Relaxed structures from a DFT study of these cases:
- N on O's site with added F near the interface of amorphous SiO2 on amorphous InGaZnO4 (model 2)
- N on O's site near the interface of amorphous SiO2 on amorphous InGaZnO4 (model 2)

They can include metastable forms and reference structures, such as a clean host or a free molecule. Learned potentials proposed many of the starting structures, and made any amorphous part.

A periodic cell (FGa20In20NO149Si35Zn20, charge +2), relaxed in r2SCAN:
246
Lattice="11 0 0 0 11 0 0 0 26.7144" pbc="T T T"
O 7.043 1.462 0.138
In 8.457 5.84 0.08
O 3.569 9.05 0.116
Zn 9.069 1.148 0.213
Zn 10.795 3.515 0.536
O 7.316 3.949 0.464
O 6.671 6.907 0.621
Zn 5.887 0.168 0.833
O 6.771 9.484 0.834
O 9.785 10.516 0.95
O 9.724 7.765 1.119
Ga 2.588 10.482 1.094
Zn 2.666 7.548 1.151
O 3.886 6.207 1.644
Zn 2.456 2.451 1.686
O 4.271 0.088 1.768
O 1.52 9.12 1.836
O 9.646 2.407 1.858
O 1.097 3.966 1.964
O 9.05 5.334 2.091
In 8.492 9.189 2.132
O 1.666 0.78 2.198
Zn 10.631 6.573 2.294
Zn 10.616 0.599 2.429
In 7.904 3.455 2.496
In 5.681 6.652 2.453
O 3.582 3.256 2.967
O 1.403 6.752 2.991
In 2.778 5.149 3.074
O 7.381 7.697 3.249
O 6.671 2.026 3.428
O 6.688 4.981 3.429
Ga 4.652 10.306 3.417
O 8.966 10.735 3.484
In 10.949 3.359 3.583
Ga 1.787 8.524 3.606
O 3.716 8.747 3.685
Ga 8.312 6.06 3.878
O 6.407 10.2 3.869
Zn 4.85 2.354 4.05
O 9.902 6.958 4.203
Zn 1.96 0.793 4.297
O 0.177 1.472 4.324
Ga 7.456 0.666 4.413
O 9.181 4.06 4.385
O 4.503 6.171 4.36
O 3.877 0.567 4.559
O 0.951 9.891 4.746
O 1.49 4.537 4.933
Ga 5.816 5.035 5.149
Zn 7.063 8.627 5.061
Zn 10.087 10.811 5.121
Ga 3.986 7.636 5.394
O 2.087 7.658 5.368
In 0.218 6.184 5.515
O 4.541 3.65 5.638
O 7.13 6.54 5.551
O 8.755 1.206 5.7
Ga 2.739 3.719 6.11
O 5.258 8.904 6.103
O 8.537 9.538 6.133
O 6.251 0.983 6.201
O 2.375 1.916 6.346
In 8.999 3.187 6.347
O 7.019 4.17 6.367
Ga 1.423 9.136 6.395
In 4.489 10.951 6.524
O 9.561 5.323 6.878
O 4.162 6.701 7.082
F 0.144 10.983 7.124
Zn 6.08 2.684 7.201
Ga 7.77 5.792 7.176
N 0.254 7.832 7.189
Zn 7.84 0.396 7.347
O 2.771 9.909 7.305
Ga 0.96 1.635 7.469
O 10.786 3.014 7.483
O 1.006 6.587 7.529
Ga 8.759 8.754 7.743
Zn 5.611 7.826 7.758
O 2.393 4.445 7.858
O 7.521 7.465 8.108
O 7.991 2.24 8.158
Zn 0.013 4.789 8.211
Ga 2.928 6.228 8.344
O 10.512 8.265 8.311
O 4.805 0.23 8.597
O 5.171 3.101 8.831
O 7.26 5.09 8.949
Zn 3.152 3.012 8.997
O 8.139 10.049 8.95
O 1.748 1.587 9.134
In 3.449 9.741 9.255
O 10.359 5.942 9.631
O 2.25 7.548 9.636
O 5.001 8.348 9.555
Ga 5.63 4.629 9.81
O 4.136 5.738 9.776
Ga 8.527 2.485 9.881
O 9.997 1.368 10.088
Ga 8.569 5.669 10.112
Ga 0.41 7.431 10.074
In 5.135 1.329 10.34
Zn 9.553 10.513 10.26
In 6.822 8.886 10.545
Ga 0.663 2.022 10.565
O 10.958 9.164 10.792
O 3.767 2.841 10.875
O 1.065 3.803 10.946
O 8.984 4.013 10.89
O 7.162 1.929 11.041
O 3.248 10.784 11.003
Ga 3.952 7.146 11.091
O 8.137 7.116 11.181
O 5.819 10.608 11.428
O 6.113 4.837 11.578
Ga 2.754 4.038 11.742
O 8.418 9.784 11.759
Zn 10.6 4.726 11.885
In 1.493 10.169 11.888
O 0.115 6.683 12.005
O 5.509 7.872 12.088
O 0.821 1.151 12.177
O 2.892 8.399 12.154
O 3.124 5.805 12.281
Zn 7.104 3.419 12.458
In 9.668 8.229 12.476
In 7.335 0.407 12.671
In 4.38 9.773 12.835
In 6.833 6.379 12.86
Zn 1.647 7.187 13.125
O 2.606 3.537 13.495
O 6.185 2.108 13.573
O 8.061 4.749 13.605
O 0.447 8.974 13.558
O 10.445 3.738 13.659
O 8.972 0.801 13.818
In 0.944 2.252 13.921
O 2.484 10.536 13.856
O 8.389 7.445 13.958
O 5.683 10.714 14.192
In 3.511 5.176 14.339
O 5.359 6.217 14.46
Si 9.209 4.213 14.638
Si 1.213 9.943 14.658
Si 5.615 1.236 14.822
O 0.176 0.157 14.998
O 2.176 6.678 15.034
Si 9.522 0.066 15.117
O 9.022 9.539 15.194
O 4.117 1.652 15.257
Si 8.263 8.147 15.428
O 8.511 3.053 15.498
O 4.109 8.273 15.623
O 9.817 5.24 15.749
Si 5.379 7.264 15.732
O 6.672 8.201 15.727
O 1.613 2.588 15.774
O 1.59 9.106 15.969
O 6.588 1.37 16.114
Si 2.599 7.855 16.113
Si 3.139 2.531 16.188
O 3.88 4.092 16.207
O 9.133 0.748 16.517
Si 8.042 1.934 16.556
O 8.92 7.42 16.688
O 5.186 6.283 17.003
Si 9.408 5.951 17.158
Si 4.698 4.815 17.487
O 3.165 2.037 17.701
O 2.648 7.479 17.661
O 5.949 3.92 17.887
O 8.219 5.162 17.908
O 8.067 2.512 18.053
O 10.603 6.162 18.21
O 0.744 0.852 18.394
Si 7.434 3.905 18.553
O 3.668 4.906 18.692
Si 2.008 1.833 18.812
Si 2.613 7.948 19.225
O 9.859 9.823 19.219
O 1.4 3.251 19.288
O 3.019 9.495 19.425
Si 10.852 0.093 19.539
Si 10.889 6.588 19.761
O 1.148 7.589 19.769
O 2.884 1.121 19.973
O 3.653 7.09 20.092
O 7.415 3.934 20.153
Si 3.82 5.498 20.206
O 9.936 1.179 20.341
O 9.699 7.471 20.428
Si 2.557 10.632 20.501
O 0.168 5.209 20.578
Si 9.286 9.033 20.567
O 0.961 10.518 20.582
Si 1.284 4.031 20.704
O 5.294 5.292 20.743
O 7.69 9.092 20.907
O 2.693 4.752 21.078
Si 6.515 4.485 21.387
Si 9.387 0.624 21.773
O 1.006 2.883 21.808
O 9.816 10.013 21.803
O 7.763 0.579 21.853
O 3.171 10.498 21.958
O 5.876 3.261 22.221
Si 7.224 10.051 22.163
O 7.352 5.501 22.28
O 5.634 9.902 22.269
O 10.04 1.525 22.941
Si 4.388 10.628 22.984
Si 0.468 2.258 23.186
O 8.857 7.429 23.332
O 4.871 1.117 23.364
O 9.643 4.994 23.387
Si 8.3 5.91 23.514
Si 5.319 2.64 23.581
O 7.829 9.76 23.647
O 1.391 1.199 24.026
O 3.973 3.38 24.168
O 0.974 5.991 24.231
O 0.478 3.459 24.256
Si 8.877 8.716 24.312
O 3.858 9.943 24.343
Si 10.802 4.893 24.478
O 6.486 2.815 24.71
O 3.239 7.348 24.773
O 10.313 9.249 24.758
O 7.611 5.681 24.927
Si 2.08 6.366 25.343
O 5.593 8.362 25.345
Si 4.008 8.676 25.315
Si 1.239 1.246 25.647
Si 3.494 3.524 25.699
O 8.17 8.256 25.729
O 2.762 4.953 25.903
O 10.282 4.931 26.038
O 10.824 1.809 26.214
O 2.429 2.333 26.247
Si 6.416 2.92 26.324
O 1.55 10.786 26.277
Si 6.733 8.265 26.449
O 1.312 7.168 26.531
O 4.806 3.185 26.646
In 0.011 9.015 26.665

A periodic cell (FGa20In20NO149Si35Zn20, charge +1, net moment 1 μB), relaxed in r2SCAN:
246
Lattice="11 0 0 0 11 0 0 0 26.7144" pbc="T T T"
In 8.497 5.838 0.128
O 3.551 9.012 0.134
Zn 9.06 1.155 0.21
O 7.04 1.468 0.152
Zn 10.792 3.515 0.549
O 7.303 3.963 0.504
O 6.705 6.9 0.622
O 6.793 9.483 0.842
Zn 5.93 0.18 0.938
O 9.776 10.517 0.937
Ga 2.582 10.472 1.077
Zn 2.654 7.516 1.195
O 9.749 7.744 1.178
O 3.933 6.176 1.621
Zn 2.42 2.473 1.682
O 4.258 0.056 1.76
O 9.641 2.417 1.82
O 1.464 9.147 1.816
O 1.094 4.011 1.969
O 9.102 5.302 2.136
O 1.676 0.785 2.162
In 8.503 9.195 2.152
Zn 10.637 0.661 2.369
In 5.743 6.564 2.44
Zn 10.663 6.565 2.391
In 7.919 3.422 2.532
O 1.495 6.8 2.93
O 3.552 3.231 2.98
In 2.818 5.157 3.088
O 7.462 7.632 3.242
O 6.708 1.937 3.384
Ga 4.603 10.268 3.416
O 6.705 4.937 3.461
O 8.989 10.747 3.486
In 10.956 3.514 3.631
Ga 1.702 8.556 3.605
O 3.602 8.743 3.703
O 6.385 10.179 3.741
Zn 4.909 2.327 3.968
Ga 8.392 6.006 3.977
O 0.199 1.574 4.208
Zn 1.989 0.862 4.271
O 4.507 6.168 4.325
O 10.07 6.758 4.345
Ga 7.463 0.588 4.449
O 9.139 4.051 4.439
O 3.914 0.575 4.536
O 0.959 9.957 4.723
Zn 6.917 8.58 4.946
Zn 10.168 0.036 5.034
O 1.539 4.564 4.98
Ga 5.816 5.03 5.177
Ga 3.897 7.605 5.364
O 4.612 3.571 5.54
O 7.18 6.522 5.541
O 1.964 7.685 5.494
O 8.769 1.294 5.678
In 0.307 6.202 5.902
Ga 2.811 3.572 6.003
O 5.162 8.888 5.982
O 8.123 9.727 6.005
O 6.255 1.011 6.244
O 2.276 1.806 6.213
In 9.033 3.235 6.433
O 7.008 4.199 6.435
Ga 1.443 9.294 6.396
In 4.514 10.976 6.517
F 0.022 0.129 6.995
O 9.57 5.309 7.035
O 4.267 6.551 6.958
O 10.232 8.106 7.048
Ga 7.765 5.806 7.22
Zn 7.899 0.458 7.328
Zn 6.116 2.704 7.294
O 2.846 9.978 7.27
Ga 0.956 1.676 7.481
Ga 8.534 8.821 7.495
O 10.839 3.089 7.593
Zn 5.566 7.824 7.647
N 0.281 8.614 7.748
O 2.853 4.016 7.8
O 1.298 6.191 7.881
O 7.476 7.484 8.07
O 8.039 2.263 8.184
Ga 3.109 5.83 8.182
Zn 0.004 4.783 8.523
O 4.462 0.697 8.607
O 8.27 10.073 8.831
Zn 3.365 2.478 8.87
O 5.412 3.132 9.025
O 7.293 5.178 9.009
O 1.677 1.327 9.124
O 5.24 8.855 9.176
In 3.447 9.883 9.266
Ga 0.629 7.67 9.435
O 10.371 6.314 9.64
O 4.19 5.853 9.727
O 2.467 7.893 9.746
Ga 8.585 2.521 9.908
Ga 5.682 4.731 9.872
O 9.982 1.333 10.098
Ga 8.658 5.786 10.087
Zn 9.608 10.46 10.207
In 5.315 1.431 10.448
In 6.817 8.906 10.473
Ga 0.669 1.923 10.553
O 9.158 4.104 10.709
O 10.955 9.043 10.682
O 3.66 2.648 10.841
O 0.993 3.733 10.879
Ga 3.663 7.129 11.141
O 7.302 1.979 11.164
O 8.013 7.115 11.177
O 3.237 10.633 11.15
O 5.849 10.644 11.417
Ga 2.693 3.903 11.669
O 6.032 4.782 11.677
O 8.436 9.744 11.684
O 5.341 7.869 11.874
In 1.428 10.013 11.895
Zn 10.572 4.588 12.032
O 0.791 1.039 12.158
O 3.018 5.674 12.203
In 9.635 8.088 12.355
O 2.757 8.267 12.442
O 10.841 6.409 12.533
Zn 7.043 3.401 12.602
In 7.373 0.33 12.681
In 6.727 6.408 12.813
In 4.309 9.729 12.818
Zn 1.428 7.084 13.275
O 2.558 3.439 13.447
O 0.297 9.004 13.538
O 6.136 2.006 13.584
O 8.073 4.738 13.611
O 10.356 3.486 13.718
O 8.922 0.721 13.901
In 0.951 2.081 13.931
O 8.2 7.548 13.889
O 2.386 10.536 13.912
O 5.631 10.61 14.186
In 3.442 5.107 14.268
O 5.26 6.244 14.403
Si 9.167 4.11 14.662
Si 1.121 9.892 14.664
Si 5.568 1.123 14.824
O 0.12 0.109 15.095
O 2.137 6.542 15.119
Si 9.472 0.005 15.207
O 4.08 1.571 15.26
Si 8.156 8.114 15.412
O 8.96 9.494 15.356
O 8.331 3.041 15.537
O 4.013 8.254 15.631
Si 5.288 7.255 15.709
O 1.6 2.546 15.771
O 9.843 5.094 15.778
O 6.574 8.193 15.768
O 1.46 8.976 15.937
O 6.53 1.243 16.128
Si 2.525 7.782 16.127
Si 3.124 2.481 16.179
O 3.87 4.035 16.178
O 9.101 0.755 16.577
Si 7.95 1.879 16.586
O 8.806 7.266 16.597
O 5.12 6.246 16.96
Si 9.392 5.867 17.135
Si 4.657 4.781 17.459
O 3.16 2.006 17.703
O 2.605 7.473 17.691
O 5.922 3.924 17.895
O 8.255 5.069 17.953
O 7.955 2.43 18.096
O 10.576 6.199 18.18
O 0.742 0.811 18.404
Si 7.397 3.858 18.577
O 3.641 4.881 18.68
Si 2.001 1.804 18.807
Si 2.587 7.931 19.249
O 9.86 9.795 19.237
O 1.377 3.22 19.269
O 3.002 9.474 19.47
Si 10.847 0.07 19.555
Si 10.858 6.575 19.742
O 1.124 7.569 19.803
O 2.876 1.108 19.98
O 3.636 7.063 20.097
O 7.381 3.911 20.178
Si 3.794 5.469 20.196
O 9.922 1.157 20.345
O 9.67 7.446 20.433
O 0.127 5.178 20.535
Si 2.55 10.627 20.53
Si 9.273 9.011 20.582
O 0.953 10.519 20.617
Si 1.249 4.009 20.678
O 5.256 5.254 20.765
O 7.678 9.078 20.927
O 2.653 4.734 21.06
Si 6.487 4.462 21.413
Si 9.378 0.607 21.78
O 0.972 2.867 21.789
O 9.805 9.995 21.815
O 7.753 0.565 21.864
O 3.178 10.518 21.984
O 5.865 3.226 22.24
Si 7.221 10.037 22.188
O 7.318 5.475 22.319
O 5.632 9.886 22.301
O 10.03 1.51 22.947
Si 4.39 10.616 23.021
Si 0.457 2.251 23.18
O 8.828 7.424 23.332
O 4.891 1.093 23.425
O 9.645 5.001 23.383
Si 8.29 5.899 23.535
Si 5.325 2.624 23.615
O 7.842 9.758 23.668
O 1.391 1.2 24.015
O 3.975 3.369 24.18
O 0.472 3.459 24.239
O 0.981 5.987 24.231
Si 8.888 8.703 24.325
O 3.85 9.914 24.364
Si 10.804 4.893 24.475
O 6.492 2.833 24.737
O 3.255 7.322 24.778
O 10.335 9.206 24.766
O 7.643 5.671 24.966
Si 4.011 8.65 25.341
Si 2.083 6.358 25.352
O 5.601 8.354 25.368
Si 1.241 1.241 25.639
Si 3.494 3.518 25.711
O 8.19 8.252 25.746
O 2.756 4.942 25.908
O 10.292 4.925 26.035
O 10.828 1.807 26.204
O 2.426 2.329 26.242
O 1.559 10.779 26.252
Si 6.417 2.931 26.355
O 1.319 7.158 26.535
Si 6.751 8.264 26.464
O 4.802 3.187 26.663
In 0.016 8.998 26.693

A periodic cell (FGa20In20NO149Si35Zn20, charge +1, net moment 1 μB), relaxed in r2SCAN:
246
Lattice="11 0 0 0 11 0 0 0 26.7144" pbc="T T T"
In 8.501 5.867 0.121
O 3.555 9.037 0.133
Zn 9.067 1.183 0.221
O 7.043 1.492 0.172
O 7.311 3.989 0.502
Zn 10.806 3.541 0.551
O 6.701 6.92 0.61
O 6.785 9.505 0.831
Zn 5.915 0.199 0.926
O 9.789 10.538 0.923
Ga 2.571 10.493 1.087
Zn 2.655 7.544 1.192
O 9.756 7.772 1.176
O 3.935 6.213 1.623
Zn 2.43 2.476 1.705
O 4.248 0.078 1.762
O 9.647 2.456 1.835
O 1.472 9.154 1.817
O 1.101 4.016 1.982
O 9.102 5.346 2.143
In 8.505 9.233 2.127
O 1.654 0.802 2.186
Zn 10.61 0.672 2.4
In 5.745 6.605 2.433
Zn 10.663 6.591 2.393
In 7.919 3.469 2.532
O 1.489 6.807 2.94
O 3.585 3.272 2.957
In 2.824 5.179 3.081
O 7.47 7.673 3.214
O 6.685 2.001 3.382
Ga 4.578 10.297 3.425
O 8.933 10.844 3.417
O 6.718 4.993 3.463
In 10.958 3.473 3.626
Ga 1.684 8.561 3.613
O 3.581 8.776 3.738
O 6.357 10.22 3.771
Zn 4.885 2.348 3.982
Ga 8.405 6.065 3.974
Zn 1.921 0.832 4.299
O 0.136 1.546 4.269
O 4.504 6.222 4.331
Ga 7.429 0.647 4.423
O 9.16 4.085 4.437
O 10.083 6.816 4.375
O 3.862 0.601 4.521
O 0.88 9.927 4.697
Zn 6.933 8.612 4.926
O 1.57 4.548 4.963
Zn 10.019 10.945 5.075
Ga 5.826 5.11 5.169
Ga 3.886 7.657 5.394
O 7.178 6.595 5.532
O 1.938 7.694 5.51
O 4.635 3.616 5.559
O 8.668 1.301 5.733
O 8.395 9.609 5.806
In 0.369 6.156 5.862
Ga 2.829 3.603 6.031
O 5.176 8.94 6.012
O 6.145 1.076 6.242
O 2.337 1.822 6.234
In 9.013 3.291 6.417
O 7.016 4.287 6.421
Ga 1.285 9.271 6.403
In 4.398 0.018 6.522
F 0.103 0.169 6.89
O 9.591 5.416 7.015
O 4.255 6.581 6.966
Zn 5.968 2.845 7.18
Ga 7.792 5.912 7.213
O 2.754 9.908 7.246
Zn 7.709 0.709 7.426
Ga 0.965 1.711 7.452
O 10.865 3.138 7.487
Ga 8.34 9.111 7.508
Zn 5.562 7.843 7.659
O 2.878 4.05 7.821
O 1.288 6.178 7.844
N 0.195 8.651 7.888
O 7.509 7.61 8.049
O 8.062 2.46 8.197
Ga 3.106 5.885 8.225
O 10.077 9.28 8.214
Zn 0 4.779 8.488
O 4.398 0.648 8.607
O 7.827 10.327 8.826
Zn 3.341 2.491 8.895
O 5.419 3.108 8.995
O 7.285 5.278 8.982
O 1.651 1.358 9.104
In 3.384 9.821 9.244
O 5.134 8.726 9.251
Ga 0.649 7.582 9.454
O 4.218 5.807 9.742
O 10.394 6.227 9.676
O 2.49 7.753 9.713
Ga 8.592 2.497 9.932
Ga 5.711 4.705 9.852
O 9.966 1.267 10.038
Ga 8.659 5.753 10.113
Zn 9.543 10.371 10.06
In 5.32 1.387 10.403
In 6.75 8.89 10.488
Ga 0.636 1.881 10.554
O 10.967 8.954 10.717
O 3.685 2.622 10.845
O 9.119 4.074 10.763
O 0.984 3.684 10.9
Ga 3.693 7.086 11.149
O 3.183 10.583 11.119
O 7.291 1.936 11.151
O 8.013 7.096 11.179
O 5.798 10.622 11.435
O 8.424 9.726 11.599
Ga 2.694 3.86 11.675
O 6.076 4.756 11.654
O 5.346 7.838 11.915
In 1.39 9.982 11.902
Zn 10.575 4.562 12.046
O 0.757 1.009 12.162
O 3.031 5.631 12.204
In 9.636 8.07 12.33
O 2.749 8.23 12.424
Zn 7.048 3.371 12.603
O 10.828 6.375 12.56
In 7.364 0.293 12.659
In 6.742 6.378 12.821
In 4.275 9.71 12.821
Zn 1.42 7.062 13.273
O 2.556 3.405 13.453
O 6.158 1.973 13.588
O 8.068 4.717 13.633
O 0.289 8.975 13.557
O 10.342 3.443 13.724
O 8.907 0.643 13.896
In 0.947 2.053 13.936
O 8.206 7.554 13.877
O 2.378 10.512 13.906
O 5.615 10.58 14.184
In 3.438 5.084 14.268
O 5.265 6.209 14.404
Si 9.164 4.077 14.674
Si 1.118 9.869 14.669
Si 5.573 1.091 14.822
O 0.119 0.09 15.097
O 2.135 6.521 15.12
Si 9.471 10.967 15.216
O 4.088 1.555 15.258
Si 8.159 8.086 15.412
O 8.986 9.453 15.408
O 8.319 3.011 15.546
O 4.015 8.229 15.618
Si 5.292 7.231 15.7
O 1.605 2.52 15.775
O 9.858 5.046 15.792
O 6.575 8.175 15.755
O 1.47 8.961 15.944
O 6.529 1.2 16.133
Si 2.53 7.761 16.124
Si 3.131 2.463 16.177
O 3.874 4.019 16.177
O 9.106 0.735 16.577
Si 7.943 1.846 16.592
O 8.779 7.204 16.587
O 5.129 6.23 16.959
Si 9.397 5.829 17.14
Si 4.663 4.767 17.457
O 3.168 1.998 17.705
O 2.617 7.459 17.689
O 5.926 3.909 17.897
O 8.277 5.022 17.972
O 7.939 2.389 18.105
O 10.577 6.195 18.179
O 0.745 0.811 18.401
Si 7.397 3.823 18.584
O 3.647 4.873 18.679
Si 2.005 1.803 18.804
Si 2.592 7.926 19.244
O 9.855 9.799 19.236
O 1.381 3.218 19.269
O 3.009 9.47 19.464
Si 10.85 0.069 19.551
Si 10.861 6.577 19.738
O 1.126 7.572 19.794
O 2.875 1.106 19.981
O 3.637 7.059 20.098
O 7.378 3.882 20.187
Si 3.801 5.465 20.191
O 9.933 1.161 20.346
O 9.675 7.45 20.433
O 0.137 5.182 20.535
Si 2.552 10.622 20.523
Si 9.274 9.014 20.582
O 0.955 10.508 20.609
Si 1.256 4.01 20.676
O 5.266 5.256 20.758
O 7.679 9.083 20.931
O 2.663 4.729 21.059
Si 6.491 4.46 21.412
Si 9.384 0.612 21.779
O 0.976 2.873 21.792
O 9.808 9.999 21.815
O 7.76 0.574 21.859
O 3.177 10.516 21.979
Si 7.224 10.049 22.185
O 5.858 3.238 22.252
O 7.327 5.476 22.311
O 5.634 9.901 22.303
O 10.035 1.514 22.948
Si 4.387 10.627 23.017
Si 0.459 2.261 23.183
O 8.823 7.438 23.327
O 4.88 1.106 23.426
O 9.651 5.018 23.382
Si 8.292 5.91 23.529
Si 5.32 2.634 23.624
O 7.845 9.774 23.668
O 1.393 1.215 24.025
O 3.973 3.381 24.194
O 0.47 3.47 24.241
O 0.988 5.997 24.233
Si 8.89 8.716 24.319
O 3.841 9.929 24.36
Si 10.808 4.908 24.475
O 6.489 2.837 24.746
O 3.259 7.335 24.785
O 10.34 9.212 24.757
O 7.645 5.684 24.96
Si 4.01 8.668 25.339
Si 2.086 6.371 25.356
O 5.601 8.377 25.357
Si 1.241 1.263 25.648
Si 3.496 3.533 25.725
O 8.192 8.27 25.744
O 2.756 4.956 25.922
O 10.295 4.945 26.037
O 10.83 1.833 26.213
O 2.43 2.344 26.257
O 1.555 10.8 26.262
Si 6.42 2.95 26.362
O 1.319 7.174 26.537
Si 6.749 8.285 26.453
O 4.807 3.208 26.675
In 0.023 9.017 26.683

A periodic cell (FGa20In20NO149Si35Zn20, charge -1, net moment 1 μB), relaxed in r2SCAN:
246
Lattice="11 0 0 0 11 0 0 0 26.7144" pbc="T T T"
In 0.003 9.051 0.015
O 6.997 1.485 0.118
In 8.44 5.865 0.119
O 3.532 9.065 0.125
Zn 9.024 1.194 0.224
O 7.263 3.992 0.477
Zn 10.713 3.557 0.602
O 6.664 6.947 0.636
O 6.798 9.539 0.83
O 9.753 10.565 0.946
Zn 5.916 0.227 0.99
Ga 2.541 10.54 1.083
Zn 2.626 7.58 1.219
O 9.708 7.797 1.171
O 3.915 6.245 1.635
O 4.216 0.124 1.737
O 9.54 2.431 1.773
Zn 2.329 2.563 1.764
O 1.445 9.195 1.788
O 1.01 4.089 2
O 1.612 0.857 2.132
O 9.057 5.338 2.09
In 8.499 9.261 2.184
Zn 10.58 0.749 2.423
Zn 10.634 6.602 2.362
In 7.886 3.492 2.542
In 5.691 6.682 2.489
O 3.544 3.368 2.936
O 1.466 6.868 2.895
In 2.813 5.277 3.164
O 6.621 2.014 3.322
O 7.428 7.714 3.259
Ga 4.563 10.33 3.399
O 6.661 5.024 3.471
O 8.977 10.826 3.514
Ga 1.704 8.619 3.637
O 3.619 8.782 3.628
O 6.364 10.265 3.669
In 10.971 3.687 3.754
Zn 4.835 2.421 3.971
Ga 8.339 6.06 3.984
O 0.174 1.718 4.205
Zn 1.91 0.864 4.29
O 10.024 6.776 4.271
Ga 7.393 0.684 4.399
O 9.071 4.116 4.423
O 4.47 6.272 4.377
O 3.86 0.668 4.466
O 0.967 10.054 4.592
O 1.518 4.679 5.037
Zn 6.894 8.684 4.955
Zn 10.118 0.201 5.11
Ga 5.775 5.122 5.208
Ga 3.815 7.724 5.441
O 1.937 7.775 5.444
O 8.631 1.427 5.615
O 4.56 3.665 5.552
O 7.147 6.586 5.558
In 0.264 6.461 5.926
O 5.15 8.984 5.932
Ga 2.763 3.67 6.088
O 8.066 9.785 6.062
O 6.156 1.038 6.211
O 2.322 1.879 6.274
In 9 3.293 6.445
In 4.351 0.072 6.468
O 6.975 4.264 6.454
Ga 1.022 9.533 6.476
N 10.517 8.307 6.808
O 10.985 0.1 6.868
O 9.559 5.349 7.014
O 4.273 6.68 7.021
O 2.773 9.862 7.075
Zn 6.09 2.721 7.224
Ga 7.773 5.878 7.226
Zn 7.849 0.435 7.269
Ga 0.862 1.583 7.421
Ga 8.821 8.85 7.437
O 10.837 3.103 7.543
Zn 5.698 7.952 7.553
O 2.816 4.164 7.873
O 1.297 6.354 7.947
O 7.604 7.575 8.049
O 8.034 2.223 8.173
Ga 3.138 5.995 8.29
Zn 0.066 4.812 8.379
O 4.344 0.646 8.564
F 0.93 9.272 8.646
Zn 3.303 2.521 8.844
O 8.321 10.027 8.836
O 5.407 3.077 8.984
O 7.315 5.197 9
O 1.652 1.4 9.086
In 3.327 9.755 9.101
O 5.216 8.829 9.15
Ga 0.715 7.564 9.457
O 10.409 6.232 9.651
O 4.285 5.779 9.78
O 2.576 7.657 9.794
Ga 8.597 2.437 9.892
Ga 5.736 4.655 9.856
O 9.982 1.253 10.149
Ga 8.702 5.71 10.088
Zn 9.671 10.351 10.193
In 5.297 1.334 10.331
In 6.885 8.865 10.338
Ga 0.674 1.864 10.551
O 3.684 2.574 10.831
O 9.127 4.021 10.751
O 10.929 8.844 10.808
O 1.009 3.642 11.002
O 3.2 10.47 11.034
O 7.283 1.908 11.128
Ga 3.75 7.032 11.18
O 8.049 7.041 11.178
O 5.852 10.588 11.356
Ga 2.737 3.809 11.697
O 6.072 4.71 11.677
O 8.437 9.673 11.675
O 5.397 7.815 11.866
In 1.434 9.911 11.888
O 0.813 0.944 12.148
Zn 10.566 4.502 12.054
O 3.053 5.587 12.232
In 9.641 8 12.366
O 2.8 8.18 12.483
In 7.381 0.266 12.618
Zn 7.083 3.328 12.569
O 10.829 6.298 12.628
In 4.348 9.669 12.7
In 6.757 6.351 12.784
Zn 1.439 7.014 13.261
O 2.64 3.345 13.487
O 6.189 1.948 13.599
O 8.097 4.654 13.641
O 0.321 8.919 13.575
O 10.37 3.368 13.753
O 8.88 0.596 13.932
In 1.006 1.992 13.908
O 8.21 7.481 13.909
O 2.392 10.502 13.895
O 5.623 10.541 14.135
In 3.477 5.062 14.265
O 5.295 6.205 14.402
Si 9.187 4.014 14.681
Si 1.147 9.838 14.659
Si 5.598 1.038 14.799
O 0.128 0.045 15.096
O 2.167 6.485 15.139
Si 9.486 10.911 15.222
O 4.123 1.501 15.274
Si 8.171 8.037 15.428
O 9.029 9.385 15.431
O 8.341 2.968 15.584
Si 5.318 7.213 15.703
O 4.042 8.205 15.656
O 1.629 2.459 15.769
O 9.877 4.996 15.803
O 6.592 8.169 15.783
O 1.506 8.946 15.95
O 6.551 1.121 16.122
Si 2.552 7.735 16.123
Si 3.157 2.424 16.161
O 3.904 3.981 16.171
O 9.123 0.67 16.596
Si 7.955 1.778 16.593
O 8.755 7.138 16.614
O 5.168 6.193 16.955
Si 9.408 5.772 17.146
Si 4.686 4.734 17.445
O 3.187 1.985 17.702
O 2.62 7.427 17.694
O 5.94 3.872 17.907
O 8.319 4.941 17.997
O 7.922 2.311 18.116
O 10.583 6.172 18.183
O 0.751 0.799 18.387
Si 7.409 3.756 18.592
O 3.658 4.859 18.659
Si 2.012 1.792 18.787
Si 2.595 7.911 19.236
O 9.855 9.785 19.228
O 1.388 3.208 19.254
O 3.015 9.455 19.45
Si 10.852 0.056 19.533
Si 10.868 6.566 19.737
O 1.126 7.571 19.792
O 2.874 1.093 19.97
O 3.633 7.043 20.098
O 7.38 3.824 20.196
Si 3.817 5.45 20.169
O 9.939 1.153 20.323
O 9.682 7.442 20.431
O 0.161 5.175 20.535
Si 2.554 10.607 20.509
Si 9.278 9.007 20.583
O 0.958 10.489 20.586
Si 1.273 3.994 20.667
O 5.295 5.259 20.706
O 7.685 9.077 20.931
O 2.689 4.702 21.041
Si 6.492 4.449 21.4
O 7.761 0.572 21.828
Si 9.386 0.616 21.761
O 0.985 2.854 21.771
O 9.816 10.004 21.802
O 3.18 10.492 21.961
O 5.811 3.258 22.239
Si 7.227 10.051 22.184
O 7.334 5.473 22.282
O 5.637 9.909 22.292
O 10.022 1.536 22.918
Si 4.383 10.627 23.009
Si 0.451 2.274 23.176
O 8.792 7.456 23.312
O 4.856 1.118 23.382
O 9.644 5.047 23.37
Si 8.277 5.922 23.52
Si 5.277 2.649 23.617
O 7.853 9.795 23.661
O 1.37 1.228 24.017
O 3.926 3.383 24.178
O 0.462 3.502 24.2
O 0.972 6.02 24.234
Si 8.874 8.717 24.335
O 3.839 9.935 24.346
Si 10.792 4.929 24.479
O 6.452 2.856 24.72
O 3.243 7.358 24.775
O 10.322 9.202 24.777
O 7.61 5.688 24.935
Si 3.996 8.684 25.35
Si 2.07 6.399 25.364
O 5.588 8.399 25.367
Si 1.204 1.29 25.65
Si 3.456 3.545 25.72
O 8.155 8.257 25.732
O 2.747 4.983 25.904
O 10.257 4.949 26.022
O 10.785 1.863 26.175
O 2.379 2.38 26.238
O 1.532 10.824 26.238
Si 6.382 2.949 26.347
O 1.302 7.197 26.534
Si 6.729 8.308 26.479
O 4.771 3.207 26.647
